Monoclinic SrInS2Cl from first principles

SrInS2Cl was derived from CaBiS2Cl (C2/m; itself a constructed crystal) by replacing Ca by Sr, then replacing Bi by In.

r2SCAN: meta-GGA DFT (our DFT code), gave the structure
G0W0@r2SCAN: many-body GW (VASP), at the r2SCAN geometry
PBEsol: plane-wave DFT (our DFT code), relaxed for itself

Computing times, on virtual CPUs of a shared AMD EPYC server
Method | k-points | One run
r2SCAN (our DFT code) | 7×7×3 | 2.2 min on 1 CPU
PBEsol (our DFT code) | 7×7×3 | 81 s on 1 CPU
SCAN+rVV10 (VASP) | 7×7×3 | not given
r2SCAN+SOC (our DFT code) | 7×7×3 | 3.3 min on 2 CPUs
HSE06 (our DFT code) | 4×4×2 | 72 s on 2 CPUs
DD-r2SCANH (our DFT code) | 4×4×2 | 2.4 min on 2 CPUs
G0W0@r2SCAN (VASP) | 4×4×2 | not given
evGW0@r2SCAN (VASP) | 3×3×1 | not given
One run is the wall time to compute the 10-atom cell from scratch, at fixed geometry with those k-points, plus any analysis of its bands, orbitals and charges, which differs between methods. One run of DD-r2SCANH (our DFT code) leaves out the run for its permittivity.

A machine-learned potential finds that this structure, once disturbed, distorts and gains at least 109 meV per atom. The G0W0@r2SCAN gap is rough, as its basis and k-mesh aren't fully converged. The formation energy's elemental references include the S8 molecule.

data_SrInS2Cl
_symmetry_space_group_name_H-M 'C2/m'
_symmetry_Int_Tables_number 12
_cell_length_a 13.717
_cell_length_b 3.903
_cell_length_c 10.508
_cell_angle_alpha 90
_cell_angle_beta 92.68
_cell_angle_gamma 90
loop_
_atom_site_label
_atom_site_fract_x
_atom_site_fract_y
_atom_site_fract_z
S1 0.1175 0 0.2606
S2 0.3456 0 0.4238
Cl1 0.3774 0 0.1011
Sr1 0 0 0
Sr2 0 0 0.5
In1 0.2832 0 0.6535

At 0 K, r2SCAN finds a vibration that is very soft or unstable.

Property | Method and value
Band gap (eV) | r2SCAN gives 2.24, G0W0@r2SCAN gives 3.29, PBEsol gives 1.77
Formation energy (eV/atom) | r2SCAN gives −1.586, PBEsol gives −1.358
Volume per atom (Å³) | r2SCAN gives 28.10, PBEsol gives 27.41
Harmonic-mean electron mass (m_e) | r2SCAN gives 0.349, PBEsol gives 0.309

In r2SCAN the valence edge is mainly S p and Cl p. The self-consistent evGW0@r2SCAN in the program VASP gives a band gap of 3.47 eV.